Relaxed point defects in MgAlGaTe2Se2 (C2)

Each is one defect in a periodic cell, named by the atoms that it adds and removes. Nearby atoms may have rearranged, and its site needn't be the most stable one. Unless it was free, the lattice is the bulk crystal's, which may come from another functional.

Se in place of one Ga atom (Al7Ga6Mg7Se15Te14, charge +1), relaxed in r2SCAN+rVV10:
49
Lattice="0 -11.1482 0 8.7501 -5.5741 4.1502 -3.9725 0 12.4977" pbc="T T T"
Se 0.269 -6.975 1.907
Ga 2.194 -2.538 2.068
Se 4.476 -6.917 2.235
Se 0.074 -1.295 2.203
Te 6.477 -14.987 3.931
Te 2.194 -9.413 4.009
Mg 0.13 -5.6 4.134
Mg 4.393 -11.111 4.166
Al 0.148 -11.045 4.155
Al 4.38 -5.499 4.161
Te 6.705 -9.545 4.336
Te 2.331 -3.896 4.301
Se 4.483 -6.887 6.115
Se 0.119 -1.328 6.074
Se 6.584 -13.563 6.231
Ga 2.353 -8.107 6.26
Se 4.147 -12.454 6.397
Se 0.25 -6.883 6.378
Te 6.607 -9.555 8.147
Te -1.998 -9.548 8.132
Mg 0.267 -11.18 8.322
Al 4.463 -11.066 8.348
Mg 4.514 -5.557 8.333
Al 0.216 -5.478 8.328
Te 2.297 -3.895 8.254
Te 2.44 -9.429 8.505
Te -1.833 -3.866 8.475
Te 6.789 -15 8.564
Se 0.238 -6.912 10.249
Se 4.542 -12.478 10.298
Ga -1.86 -8.127 10.33
Ga 6.772 -8.173 10.359
Ga 2.444 -13.701 10.479
Se 4.665 -6.936 10.51
Se 0.346 -12.482 10.567
Te -1.869 -3.901 12.349
Te 2.425 -9.454 12.363
Mg -3.943 -11.099 12.492
Al 0.353 -11.051 12.493
Mg 4.674 -11.087 12.474
Mg 0.334 -5.614 12.49
Al 4.664 -5.553 12.484
Al -3.916 -5.523 12.47
Te -1.714 -9.453 12.572
Te 2.589 -3.966 12.692
Se 0.32 -12.453 14.448
Se 4.685 -6.915 14.471
Ga 2.599 -8.175 14.613
Se 4.787 -12.484 14.652

Se in place of one Al atom (Al6Ga7Mg7Se15Te14, charge +3), relaxed in r2SCAN+rVV10:
49
Lattice="0 -11.1482 0 8.7501 -5.5741 4.1502 -3.9725 0 12.4977" pbc="T T T"
Se 0.09 -6.982 1.85
Se 4.172 -6.767 2.003
Ga 2.369 -2.428 2.081
Se 0.177 -1.376 2.213
Te 2.057 -9.429 3.92
Te 6.536 -15.108 3.966
Al 4.386 -5.427 3.957
Mg 0.123 -5.564 4.123
Al 0.062 -11.113 4.158
Mg 4.328 -10.984 4.25
Te 2.335 -3.879 4.257
Te 6.207 -8.832 4.649
Se 4.472 -7.08 5.826
Se 0.123 -1.359 6.121
Ga 6.596 -13.737 6.165
Ga 2.199 -8.326 6.233
Se 4.537 -12.473 6.34
Se 0.244 -6.917 6.333
Ga -1.974 -2.583 6.252
Te 2.371 -3.999 8.129
Te -2.002 -9.477 8.237
Te 6.603 -9.526 8.199
Al 4.532 -11.122 8.333
Mg 4.665 -5.661 8.303
Al 0.257 -5.552 8.303
Te 6.787 -15.021 8.438
Mg 0.138 -11.25 8.377
Te 2.432 -9.564 8.51
Te -1.809 -3.96 8.456
Se 4.51 -12.483 10.306
Se 0.326 -6.92 10.28
Ga 2.542 -13.881 10.402
Ga -1.723 -8.187 10.483
Se 4.67 -6.942 10.534
Se 0.267 -12.7 10.77
Te -1.598 -3.421 12.057
Mg 0.46 -5.398 12.349
Mg 4.659 -11.116 12.508
Te 2.404 -9.495 12.467
Al 4.688 -5.545 12.501
Se -3.921 -5.362 12.505
Al 0.362 -11.091 12.64
Te -1.743 -9.573 12.669
Te 2.719 -3.836 12.721
Se 4.522 -6.985 14.426
Se 0.518 -12.412 14.614
Ga 2.293 -7.969 14.583
Se 4.84 -12.497 14.822
Mg 4.768 -5.652 16.628

Se in place of one Al atom (Al6Ga7Mg7Se15Te14, charge +1), relaxed in r2SCAN+rVV10:
49
Lattice="0 -11.1482 0 8.7501 -5.5741 4.1502 -3.9725 0 12.4977" pbc="T T T"
Se 0.03 -7.033 2.087
Ga 2.216 -2.483 2.128
Se 4.385 -6.874 2.18
Se 0.104 -1.292 2.215
Te 6.503 -15.048 4.015
Te 2.165 -9.455 4.003
Se 8.721 -11.027 4.14
Al 4.414 -5.477 4.135
Al 0.092 -11.061 4.182
Mg 4.431 -11.082 4.168
Mg 0.091 -5.558 4.228
Te 2.336 -3.904 4.293
Te 6.61 -9.252 4.424
Se 4.441 -6.936 6.061
Se 0.131 -1.358 6.101
Ga 2.316 -8.155 6.247
Ga 6.605 -13.747 6.258
Se 4.54 -12.467 6.347
Se 0.224 -6.922 6.406
Te -1.982 -9.52 8.156
Te 6.609 -9.493 8.189
Te 2.318 -3.916 8.174
Mg 0.235 -11.199 8.331
Al 4.524 -11.076 8.309
Mg 4.547 -5.6 8.306
Al 0.238 -5.494 8.333
Te 6.762 -15.06 8.496
Te 2.453 -9.496 8.476
Te -1.835 -3.905 8.472
Se 4.554 -12.504 10.234
Se 0.25 -6.89 10.29
Ga 2.463 -13.737 10.403
Ga -1.806 -8.183 10.37
Ga 6.763 -8.126 10.398
Se 4.647 -6.928 10.527
Se 0.341 -12.516 10.588
Te -1.873 -3.692 12.279
Mg 4.694 -11.132 12.402
Te 2.437 -9.49 12.383
Mg -3.969 -11.109 12.485
Al 0.35 -11.062 12.514
Mg 0.333 -5.513 12.468
Al 4.663 -5.502 12.462
Te -1.721 -9.474 12.628
Te 2.603 -3.898 12.642
Se 4.652 -6.889 14.426
Se 4.781 -12.621 14.52
Se 0.378 -12.459 14.472
Ga 2.534 -8.068 14.549

Se in place of one Al atom (Al6Ga7Mg7Se15Te14, charge +4, atomic moments summing to 0.6 μB), relaxed in r2SCAN+rVV10:
49
Lattice="0 -11.1482 0 8.7501 -5.5741 4.1502 -3.9725 0 12.4977" pbc="T T T"
Se 0.108 -6.977 1.83
Se 4.172 -6.791 2.007
Ga 2.362 -2.41 2.077
Se 0.166 -1.385 2.219
Te 2.061 -9.422 3.897
Te 6.534 -15.116 3.975
Al 4.384 -5.44 3.962
Mg 0.141 -5.585 4.122
Al 0.07 -11.103 4.158
Mg 4.33 -10.982 4.248
Te 2.335 -3.882 4.245
Te 6.207 -8.839 4.671
Se 4.473 -7.082 5.839
Se 0.148 -1.356 6.119
Ga 6.607 -13.706 6.165
Ga 2.2 -8.312 6.223
Se 4.532 -12.474 6.337
Se 0.227 -6.931 6.338
Ga -1.977 -2.507 6.257
Te 2.372 -3.983 8.132
Te -1.993 -9.484 8.239
Te 6.617 -9.543 8.246
Al 4.523 -11.127 8.337
Al 0.282 -5.559 8.313
Mg 4.656 -5.65 8.304
Te 6.786 -15.017 8.433
Mg 0.141 -11.254 8.382
Te -1.827 -3.993 8.418
Te 2.425 -9.563 8.5
Se 4.532 -12.503 10.3
Se 0.337 -6.926 10.288
Ga 2.543 -13.871 10.418
Ga -1.735 -8.149 10.474
Se 4.646 -6.935 10.536
Se 0.261 -12.701 10.766
Te -1.579 -3.415 12.019
Mg 0.462 -5.401 12.362
Mg 4.624 -11.149 12.513
Te 2.404 -9.492 12.458
Al 4.686 -5.537 12.51
Se -3.926 -5.351 12.496
Al 0.367 -11.089 12.643
Te -1.754 -9.58 12.645
Te 2.718 -3.832 12.742
Se 4.537 -6.999 14.422
Se 0.518 -12.42 14.61
Ga 2.306 -7.965 14.585
Se 4.811 -12.507 14.83
Mg 4.754 -5.669 16.635

Se in place of one Al atom (Al6Ga7Mg7Se15Te14, charge +2, atomic moments summing to 0.6 μB), relaxed in r2SCAN+rVV10:
49
Lattice="0 -11.1482 0 8.7501 -5.5741 4.1502 -3.9725 0 12.4977" pbc="T T T"
Se 0.043 -7.073 2.009
Se 4.346 -6.862 2.131
Ga 2.213 -2.463 2.126
Se 0.092 -1.298 2.225
Te 6.493 -15.068 3.999
Te 2.123 -9.434 3.981
Se 8.72 -10.991 4.143
Al 4.4 -5.483 4.092
Al 0.068 -11.064 4.192
Mg 4.396 -11.064 4.16
Mg 0.083 -5.6 4.195
Te 2.315 -3.921 4.278
Te 6.557 -9.184 4.461
Se 4.486 -7.008 5.983
Se 0.139 -1.339 6.127
Ga 6.579 -13.76 6.234
Ga 2.312 -8.181 6.242
Se 4.535 -12.451 6.338
Ga -1.967 -2.556 6.271
Se 0.239 -6.93 6.395
Te -2.001 -9.455 8.184
Te 6.626 -9.499 8.207
Te 2.351 -3.961 8.157
Al 4.533 -11.07 8.314
Mg 4.597 -5.658 8.275
Al 0.253 -5.514 8.33
Mg 0.21 -11.168 8.354
Te 6.751 -15.04 8.495
Te 2.461 -9.488 8.489
Te -1.818 -3.929 8.485
Se 4.556 -12.491 10.243
Se 0.262 -6.882 10.312
Ga 2.487 -13.747 10.372
Ga -1.783 -8.176 10.431
Se 4.672 -6.923 10.532
Se 0.325 -12.563 10.595
Te -1.865 -3.657 12.235
Mg 4.696 -11.139 12.432
Te 2.438 -9.512 12.408
Al 0.35 -11.087 12.514
Mg 0.374 -5.461 12.458
Al 4.678 -5.492 12.465
Te -1.726 -9.51 12.648
Te 2.645 -3.843 12.65
Se 4.641 -6.895 14.419
Se 0.383 -12.471 14.481
Ga 2.501 -8.035 14.54
Se 4.761 -12.586 14.653
Mg 4.766 -16.705 16.635

Te in place of one Mg atom (Al7Ga7Mg6Se14Te15, charge +2), relaxed in r2SCAN+rVV10:
49
Lattice="0 -11.1482 0 8.7501 -5.5741 4.1502 -3.9725 0 12.4977" pbc="T T T"
Al -0.002 -5.382 0.003
Se 0.112 -6.84 1.917
Ga 2.3 -2.58 2.184
Se 0.159 -1.415 2.575
Te 6.625 -15.169 4.003
Te 2.201 -9.429 4.049
Al 4.406 -5.652 4.11
Mg 4.476 -11.011 4.203
Mg 0.189 -5.556 4.201
Te 6.709 -9.301 4.277
Al 0.155 -10.996 4.396
Te 2.492 -3.915 4.39
Se 4.487 -6.951 6.097
Se 0.122 -1.346 6.248
Ga 6.797 -13.655 6.3
Se 4.652 -12.512 6.302
Ga 2.346 -8.117 6.281
Se 0.239 -6.92 6.389
Te 6.681 -9.514 8.178
Te -2.03 -9.419 8.175
Mg 4.542 -5.5 8.233
Te 2.243 -3.927 8.193
Al 4.592 -11.102 8.287
Al 0.171 -5.521 8.339
Mg 0.216 -11.07 8.391
Te 6.803 -15.017 8.491
Te 2.526 -9.51 8.454
Te -1.912 -3.947 8.472
Se 4.52 -12.514 10.228
Se 0.154 -6.933 10.315
Ga 2.396 -13.682 10.369
Ga -1.995 -8.065 10.371
Ga 6.755 -8.145 10.4
Se 4.646 -6.904 10.394
Se 0.26 -12.498 10.54
Te 2.334 -9.516 12.235
Al 4.604 -5.388 12.237
Mg 4.609 -11.176 12.429
Mg 0.318 -5.445 12.419
Te -1.919 -3.746 12.365
Al 0.352 -11.172 12.515
Te -3.954 -0.337 12.471
Te 2.565 -3.827 12.624
Te -1.825 -9.524 12.678
Se 4.627 -6.975 14.043
Ga 2.501 -8.182 14.431
Se 0.403 -12.458 14.534
Se 0.414 -6.927 14.573
Se 4.676 -12.416 14.739

Te in place of one Ga atom (Al7Ga6Mg7Se14Te15, charge +3), relaxed in r2SCAN+rVV10:
49
Lattice="0 -11.1482 0 8.7501 -5.5741 4.1502 -3.9725 0 12.4977" pbc="T T T"
Se 0.065 -6.894 1.864
Ga 2.076 -2.454 2.108
Se 4.36 -6.99 2.219
Se -0.024 -1.169 2.247
Te 6.473 -14.934 3.468
Te 2.164 -9.408 3.996
Al 4.389 -5.45 4.037
Mg 4.385 -11.083 4.078
Mg 0.173 -5.521 4.211
Al 0.132 -11.03 4.311
Te 6.643 -9.485 4.333
Te 2.37 -3.816 4.333
Se 4.562 -6.758 6.077
Se 0.208 -1.441 6.11
Te 6.643 -13.879 6.235
Ga 2.461 -8.04 6.212
Ga -1.927 -2.614 6.259
Se 4.486 -12.451 6.437
Se 0.331 -6.862 6.399
Te -1.976 -9.694 8.086
Te 6.666 -9.498 8.159
Mg 0.357 -11.299 8.325
Al 0.269 -5.438 8.326
Te 2.515 -9.529 8.383
Mg 4.602 -5.571 8.41
Te 2.393 -3.884 8.371
Al 4.61 -11.05 8.473
Te -1.769 -3.838 8.534
Te 6.809 -14.945 9.079
Ga -1.89 -8.033 10.239
Se 0.249 -6.948 10.188
Se 4.569 -12.451 10.419
Se 4.656 -7.055 10.511
Ga 2.447 -13.628 10.562
Se 0.316 -12.51 10.609
Te 2.341 -9.397 12.311
Te -1.817 -9.444 12.429
Te -1.936 -3.968 12.448
Al 0.295 -11.003 12.475
Mg 4.656 -10.911 12.477
Mg 0.243 -5.731 12.476
Al 4.641 -5.691 12.478
Te 2.547 -4.088 12.739
Se 0.237 -12.435 14.397
Se 4.728 -12.454 14.538
Se 4.682 -7.029 14.463
Ga 2.52 -8.172 14.579
Al 4.705 -11.052 16.489
Mg 4.719 -5.552 16.566

Te in place of one Ga atom (Al7Ga6Mg7Se14Te15, charge +1), relaxed in r2SCAN+rVV10:
49
Lattice="0 -11.1482 0 8.7501 -5.5741 4.1502 -3.9725 0 12.4977" pbc="T T T"
Se 0.444 -6.892 1.909
Ga 2.234 -2.542 2.075
Se 4.465 -6.937 2.208
Se 0.096 -1.333 2.221
Te 6.504 -15.061 3.882
Te 2.148 -9.401 3.995
Mg 0.171 -5.543 4.136
Al 4.378 -5.53 4.141
Al 0.155 -11.086 4.169
Mg 4.357 -11.064 4.165
Te 6.714 -9.548 4.333
Te 2.38 -3.87 4.321
Se 4.46 -6.921 6.091
Se 0.125 -1.354 6.098
Te 6.584 -13.457 6.243
Ga -1.976 -2.619 6.217
Ga 2.314 -8.111 6.253
Se 3.963 -12.367 6.396
Se 0.224 -6.869 6.36
Te 6.59 -9.566 8.142
Te -2.004 -9.531 8.17
Te 2.299 -3.936 8.237
Mg 0.268 -11.152 8.321
Al 4.394 -11.017 8.343
Mg 4.491 -5.62 8.321
Al 0.203 -5.495 8.334
Te 2.4 -9.353 8.541
Te -1.847 -3.889 8.479
Te 6.773 -15.089 8.607
Se 4.542 -12.473 10.259
Se 0.214 -6.911 10.271
Ga 2.457 -13.715 10.446
Ga -1.875 -8.138 10.379
Se 0.367 -12.485 10.546
Se 4.677 -6.945 10.524
Te 2.439 -9.476 12.35
Te -1.835 -3.829 12.317
Mg -3.917 -11.159 12.498
Al 0.37 -11.071 12.486
Mg 4.675 -11.132 12.472
Mg 0.332 -5.586 12.488
Al -3.856 -5.472 12.477
Al 4.668 -5.549 12.484
Te -1.708 -9.494 12.598
Te 2.6 -3.958 12.665
Se 0.349 -12.441 14.465
Se 4.671 -6.929 14.456
Ga 2.59 -8.193 14.595
Se 4.787 -12.474 14.69

Te in place of one Ga atom (Al7Ga6Mg7Se14Te15, charge +2, atomic moments summing to 0.6 μB), relaxed in r2SCAN+rVV10:
49
Lattice="0 -11.1482 0 8.7501 -5.5741 4.1502 -3.9725 0 12.4977" pbc="T T T"
Se 0.28 -6.881 1.867
Ga 2.168 -2.5 2.08
Se 4.411 -6.953 2.214
Se 0.044 -1.271 2.226
Te 6.486 -15.015 3.713
Te 2.16 -9.401 4.006
Mg 4.369 -11.071 4.125
Al 4.377 -5.501 4.11
Al 0.148 -11.063 4.218
Mg 0.176 -5.541 4.17
Te 6.679 -9.516 4.337
Te 2.371 -3.848 4.319
Se 4.509 -6.862 6.091
Se 0.169 -1.383 6.104
Te 6.605 -13.65 6.239
Ga 2.377 -8.076 6.249
Ga -1.942 -2.612 6.234
Se 4.18 -12.376 6.434
Se 0.263 -6.874 6.377
Te -1.992 -9.601 8.132
Te 6.632 -9.537 8.149
Mg 0.29 -11.214 8.334
Al 0.228 -5.474 8.329
Te 2.334 -3.911 8.286
Al 4.498 -11.017 8.427
Mg 4.534 -5.595 8.356
Te 2.442 -9.431 8.483
Te -1.81 -3.863 8.503
Te 6.788 -15.025 8.799
Se 0.225 -6.933 10.229
Se 4.561 -12.471 10.337
Ga -1.887 -8.106 10.311
Ga 2.457 -13.684 10.498
Se 4.68 -6.992 10.514
Se 0.345 -12.501 10.579
Te 2.391 -9.436 12.334
Te -1.87 -3.896 12.368
Mg -3.959 -11.146 12.462
Al 0.337 -11.041 12.483
Mg 4.663 -11.028 12.476
Te -1.756 -9.466 12.536
Mg 0.31 -5.648 12.473
Al 4.664 -5.609 12.481
Te 2.585 -4.018 12.69
Se 0.309 -12.444 14.436
Se 4.668 -6.976 14.459
Se 4.753 -12.474 14.615
Ga 2.549 -8.179 14.591
Al 4.805 -11.04 16.541

Te in place of one Al atom (Al6Ga7Mg7Se14Te15, charge +3), relaxed in r2SCAN+rVV10:
49
Lattice="0 -11.1482 0 8.7501 -5.5741 4.1502 -3.9725 0 12.4977" pbc="T T T"
Se 0.043 -7.025 1.939
Se 4.211 -6.795 2.034
Ga 2.365 -2.407 2.088
Se 0.175 -1.362 2.202
Te 2.054 -9.431 3.937
Te 6.516 -15.104 3.979
Al 4.377 -5.448 3.994
Al 0.055 -11.115 4.161
Mg 4.323 -10.994 4.244
Te 8.741 -10.824 4.16
Mg 0.103 -5.577 4.176
Te 2.324 -3.89 4.239
Te 6.257 -8.887 4.628
Se 4.435 -7.063 5.872
Se 0.131 -1.372 6.11
Ga 6.55 -13.776 6.202
Ga 2.201 -8.305 6.246
Ga -1.974 -2.58 6.245
Se 4.516 -12.473 6.341
Se 0.221 -6.928 6.368
Te 2.368 -3.986 8.132
Te -1.984 -9.5 8.216
Te 6.603 -9.524 8.192
Al 4.527 -11.114 8.328
Mg 4.63 -5.69 8.283
Al 0.255 -5.534 8.316
Mg 0.162 -11.264 8.367
Te 6.759 -15.058 8.462
Te 2.429 -9.56 8.519
Te -1.811 -3.942 8.459
Se 4.552 -12.5 10.28
Se 0.306 -6.906 10.29
Ga 2.565 -13.868 10.399
Ga -1.726 -8.203 10.456
Se 4.667 -6.95 10.532
Se 0.326 -12.659 10.742
Te -1.561 -3.393 12.06
Te 2.422 -9.483 12.441
Mg 0.465 -5.417 12.379
Mg 4.674 -11.117 12.454
Al 4.697 -5.548 12.489
Al 0.372 -11.066 12.62
Te -1.739 -9.546 12.668
Te 2.725 -3.846 12.712
Se 4.552 -6.967 14.433
Se 0.516 -12.397 14.595
Ga 2.345 -7.983 14.568
Se 4.81 -12.542 14.715
Mg 4.77 -5.618 16.628

Te in place of one Al atom (Al6Ga7Mg7Se14Te15, charge +2, atomic moments summing to 0.6 μB), relaxed in r2SCAN+rVV10:
49
Lattice="0 -11.1482 0 8.7501 -5.5741 4.1502 -3.9725 0 12.4977" pbc="T T T"
Se 0.045 -7.116 2.093
Se 4.313 -6.843 2.126
Ga 2.279 -2.436 2.126
Se 0.134 -1.309 2.213
Te 6.497 -15.079 4.011
Te 2.105 -9.442 4
Te 8.728 -10.971 4.147
Al 4.385 -5.473 4.097
Al 0.064 -11.087 4.186
Mg 4.378 -11.04 4.197
Mg 0.083 -5.571 4.227
Te 2.321 -3.9 4.272
Te 6.47 -9.097 4.477
Se 4.417 -6.975 6.006
Se 0.137 -1.374 6.107
Ga -1.979 -2.566 6.248
Ga 6.562 -13.796 6.26
Se 4.537 -12.462 6.343
Ga 2.265 -8.181 6.258
Se 0.199 -6.92 6.41
Te -1.967 -9.521 8.158
Te 6.612 -9.495 8.182
Te 2.336 -3.938 8.165
Mg 0.229 -11.228 8.342
Al 4.53 -11.077 8.311
Mg 4.555 -5.656 8.29
Al 0.238 -5.494 8.336
Te 6.736 -15.083 8.505
Te 2.446 -9.51 8.49
Te -1.83 -3.905 8.481
Se 4.579 -12.498 10.238
Se 0.252 -6.882 10.3
Ga 2.513 -13.757 10.39
Ga -1.763 -8.223 10.387
Se 4.654 -6.947 10.528
Se 0.362 -12.551 10.625
Te -1.724 -3.546 12.199
Mg 4.695 -11.117 12.399
Te 2.438 -9.482 12.39
Mg 0.4 -5.46 12.444
Al 0.368 -11.06 12.537
Al 4.69 -5.521 12.46
Te -1.727 -9.508 12.639
Te 2.672 -3.865 12.656
Se 4.619 -6.909 14.423
Se 4.77 -12.653 14.543
Se 0.437 -12.423 14.515
Ga 2.465 -8.019 14.528
Mg 4.773 -16.715 16.631

Mg in place of one Se atom (Al7Ga7Mg8Se13Te14, charge +2), relaxed in r2SCAN+rVV10:
49
Lattice="0 -11.1482 0 8.7501 -5.5741 4.1502 -3.9725 0 12.4977" pbc="T T T"
Mg 2.118 -7.397 1.862
Ga 2.067 -2.663 2.135
Se 4.619 -6.823 2.239
Se 0.028 -1.352 2.156
Te 6.492 -15.015 3.912
Al -0.013 -10.991 4.047
Te 2.115 -9.345 4.011
Mg 4.28 -11.181 4.078
Mg 8.594 -5.613 4.094
Al 8.24 -11.603 4.33
Te 6.544 -9.595 4.334
Al 4.472 -5.429 4.256
Te 2.454 -3.774 4.451
Mg 0.059 -4.896 5.035
Ga 6.948 -13.335 5.927
Se 0.022 -1.262 6.001
Se 4.442 -6.864 6.163
Se 4.624 -12.45 6.296
Ga 2.323 -8.037 6.319
Se 0.167 -6.915 6.5
Te -2.046 -9.503 8.111
Te 6.559 -9.423 8.115
Te 6.864 -14.789 8.199
Te 2.237 -3.833 8.187
Mg 0.193 -11.168 8.295
Al 4.522 -11.089 8.262
Mg 4.597 -5.325 8.276
Te 2.439 -9.514 8.443
Al 0.198 -5.459 8.422
Te -1.89 -3.856 8.451
Se 4.527 -12.468 10.234
Ga -1.963 -8.098 10.277
Se 0.184 -6.946 10.288
Ga 2.406 -13.646 10.399
Ga 6.639 -8.046 10.354
Se 0.241 -12.5 10.541
Se 4.568 -6.799 10.45
Te 2.35 -9.477 12.309
Mg 4.629 -11.108 12.433
Mg 0.473 -5.57 12.415
Al 0.304 -11.102 12.478
Te -1.85 -9.508 12.504
Al 4.608 -5.494 12.477
Te 2.568 -3.839 12.627
Te -2.156 -4.657 12.879
Se 0.178 -12.553 14.375
Se 4.706 -6.976 14.409
Se 4.66 -12.543 14.618
Ga 2.682 -8.312 14.582

Mg in place of one Se atom (Al7Ga7Mg8Se13Te14, charge +4), relaxed in r2SCAN+rVV10:
49
Lattice="0 -11.1482 0 8.7501 -5.5741 4.1502 -3.9725 0 12.4977" pbc="T T T"
Ga 2.165 -2.473 2.031
Mg 2.602 -8.344 2.106
Se 0.005 -1.392 2.181
Te 6.474 -14.955 3.974
Mg 4.545 -11.277 4.126
Al -0.052 -11.205 4.138
Mg 8.524 -5.681 4.143
Al 4.398 -5.439 4.193
Te 2.463 -3.768 4.231
Te 6.673 -9.442 4.326
Te 2.153 -9.714 4.362
Mg 0.134 -4.383 5.47
Se 4.447 -6.924 6.059
Se -0.047 -1.457 6.1
Ga 6.04 -14.118 6.348
Se 4.392 -12.441 6.407
Ga 2.275 -7.965 6.382
Se 0.152 -6.809 6.375
Te -2.017 -9.49 8.105
Te 6.579 -9.436 8.142
Te 2.24 -3.973 8.178
Mg 0.235 -11.142 8.277
Mg 4.488 -5.618 8.33
Al 4.523 -11.028 8.37
Al 0.166 -5.559 8.425
Te -1.916 -3.933 8.447
Te 2.437 -9.44 8.508
Te 6.755 -15.034 8.591
Se 4.561 -12.545 10.207
Ga -1.918 -8.056 10.239
Se 0.22 -6.984 10.323
Ga 2.434 -13.692 10.356
Ga 6.479 -8.109 10.388
Se 0.318 -12.508 10.456
Se 4.445 -6.874 10.569
Te -1.87 -9.686 12.324
Te 2.384 -9.467 12.255
Mg 0.447 -5.452 12.349
Te -1.77 -3.798 12.287
Mg 4.611 -11.179 12.355
Al 0.386 -11.126 12.389
Al 4.607 -5.434 12.478
Te 2.598 -3.785 12.654
Se 0.304 -12.437 14.37
Se 4.625 -6.909 14.398
Ga 2.61 -8.219 14.489
Se 4.68 -12.497 14.647
Se 0.565 -6.752 14.633
Al 4.832 -10.624 16.026

Mg in place of one Se atom (Al7Ga7Mg8Se13Te14, charge -2), relaxed in r2SCAN+rVV10:
49
Lattice="0 -11.1482 0 8.7501 -5.5741 4.1502 -3.9725 0 12.4977" pbc="T T T"
Al 0.207 -5.765 0.103
Mg 1.406 -7.379 2.089
Ga 2.144 -2.564 2.081
Se 4.177 -6.883 2.2
Se 0.062 -1.296 2.221
Te 6.404 -15.066 4.024
Te 2.138 -9.581 4.094
Mg 0.189 -5.705 4.117
Mg 8.49 -5.63 4.121
Al 4.318 -5.389 4.145
Mg 4.487 -11.208 4.216
Al -0.038 -11.096 4.205
Te 6.77 -9.635 4.292
Te 2.298 -3.73 4.4
Se 4.351 -6.901 6.046
Se 0.116 -1.353 6.149
Ga 7.338 -13.249 6.238
Ga 2.254 -8.089 6.258
Se 4.772 -12.492 6.39
Se 0.166 -6.881 6.471
Te -2.051 -9.498 8.134
Al 4.563 -11.065 8.248
Te 6.683 -9.517 8.205
Te 2.293 -3.921 8.205
Mg 0.22 -11.094 8.301
Mg 4.567 -5.592 8.284
Te 6.732 -15.098 8.396
Al 0.198 -5.483 8.399
Te 2.478 -9.472 8.457
Te -1.883 -3.886 8.481
Se 4.527 -12.443 10.236
Ga -1.978 -8.095 10.312
Ga 2.442 -13.694 10.409
Ga 6.741 -8.12 10.396
Se 0.146 -6.872 10.366
Se 0.338 -12.424 10.51
Se 4.593 -6.923 10.535
Te -1.959 -3.677 12.255
Mg 4.596 -11.057 12.393
Te 2.298 -9.442 12.351
Al 0.257 -11.053 12.497
Te -1.933 -9.531 12.536
Al 4.583 -5.49 12.468
Mg 0.177 -5.411 12.528
Te 2.535 -3.864 12.655
Se 0.271 -12.431 14.434
Se 4.588 -6.93 14.386
Se 4.741 -12.424 14.532
Ga 2.457 -8.166 14.641

Mg in place of one Se atom (Al7Ga7Mg8Se13Te14, charge -4), loosely relaxed in r2SCAN+rVV10:
49
Lattice="0 -11.1482 0 8.7501 -5.5741 4.1502 -3.9725 0 12.4977" pbc="T T T"
Al 0.213 -6.107 0.156
Ga 2.039 -2.603 1.96
Mg 1.478 -7.509 2.14
Se 4.014 -6.789 2.137
Se 0.011 -1.257 2.1
Te 6.311 -15.011 3.981
Mg 0.045 -5.663 3.956
Al 4.236 -5.346 4.016
Al -0.053 -11.115 4.145
Te 2.194 -9.672 4.089
Mg 4.444 -11.625 4.285
Te 2.185 -3.721 4.305
Te 6.784 -10.256 4.58
Se 4.335 -6.872 5.938
Se 0.084 -1.36 6.119
Ga 7.326 -12.881 6.176
Ga 2.259 -8.087 6.205
Se 0.208 -6.802 6.364
Se 4.298 -12.58 6.614
Te -1.928 -9.356 7.988
Te 6.567 -9.425 8.192
Mg 4.62 -5.612 8.209
Te 2.317 -3.96 8.206
Te 6.755 -15.091 8.288
Mg 0.234 -11.08 8.272
Al 4.435 -10.997 8.284
Al 0.222 -5.51 8.372
Te 2.406 -9.326 8.507
Te -1.846 -3.905 8.482
Se 4.511 -12.311 10.317
Ga -1.866 -8.149 10.278
Ga 2.488 -13.672 10.389
Ga 6.691 -8.117 10.411
Se 0.218 -6.864 10.353
Se 0.407 -12.375 10.514
Se 4.603 -6.848 10.513
Te -2.066 -3.879 12.229
Al 4.748 -5.405 12.436
Al 0.38 -10.994 12.522
Mg 4.535 -10.969 12.517
Te -1.853 -9.571 12.5
Mg 0.219 -5.392 12.511
Te 2.592 -3.871 12.615
Te 2.344 -9.342 12.811
Se 5.05 -6.79 14.265
Se 0.181 -12.519 14.355
Se 4.819 -12.538 14.508
Ga 2.635 -7.86 15.367
Mg 4.466 -5.58 16.43

Mg in place of one Se atom (Al7Ga7Mg8Se13Te14, charge +1, atomic moments summing to 0.5 μB), relaxed in r2SCAN+rVV10:
49
Lattice="0 -11.1482 0 8.7501 -5.5741 4.1502 -3.9725 0 12.4977" pbc="T T T"
Al -0.053 -5.878 0.364
Mg 1.9 -7.575 1.95
Ga 2.13 -2.569 2.036
Se 4.46 -6.864 2.203
Se 0.056 -1.301 2.211
Te 6.461 -15.036 3.92
Al -0.025 -10.996 4.121
Te 2.15 -9.433 4.104
Mg 8.554 -5.643 4.111
Mg 4.407 -11.145 4.158
Al 4.43 -5.452 4.206
Te 2.321 -3.905 4.289
Te 6.687 -9.596 4.364
Mg 0.023 -5.338 4.561
Ga 6.905 -13.288 5.941
Se 0.04 -1.287 6.046
Se 4.427 -6.86 6.148
Se 4.504 -12.495 6.332
Ga 2.329 -8.053 6.36
Se 0.178 -6.925 6.505
Te -2.056 -9.489 8.139
Te 6.547 -9.474 8.114
Te 6.848 -14.807 8.244
Te 2.245 -3.836 8.158
Mg 0.178 -11.153 8.308
Al 4.476 -11.103 8.273
Mg 4.602 -5.338 8.274
Al 0.188 -5.436 8.409
Te -1.92 -3.876 8.449
Te 2.425 -9.495 8.508
Se 4.507 -12.459 10.262
Ga -1.934 -8.089 10.317
Se 0.191 -6.888 10.324
Ga 2.41 -13.682 10.393
Ga 6.685 -8.101 10.353
Se 4.611 -6.821 10.436
Se 0.27 -12.498 10.543
Te 2.365 -9.495 12.319
Te -2.061 -4 12.399
Mg 4.613 -11.163 12.517
Al 0.328 -11.118 12.498
Te -1.847 -9.599 12.484
Al 4.595 -5.495 12.452
Mg 0.323 -5.434 12.463
Te 2.572 -3.842 12.633
Se 4.619 -6.952 14.387
Se 0.261 -12.483 14.452
Ga 2.609 -8.31 14.597
Se 4.738 -12.493 14.773
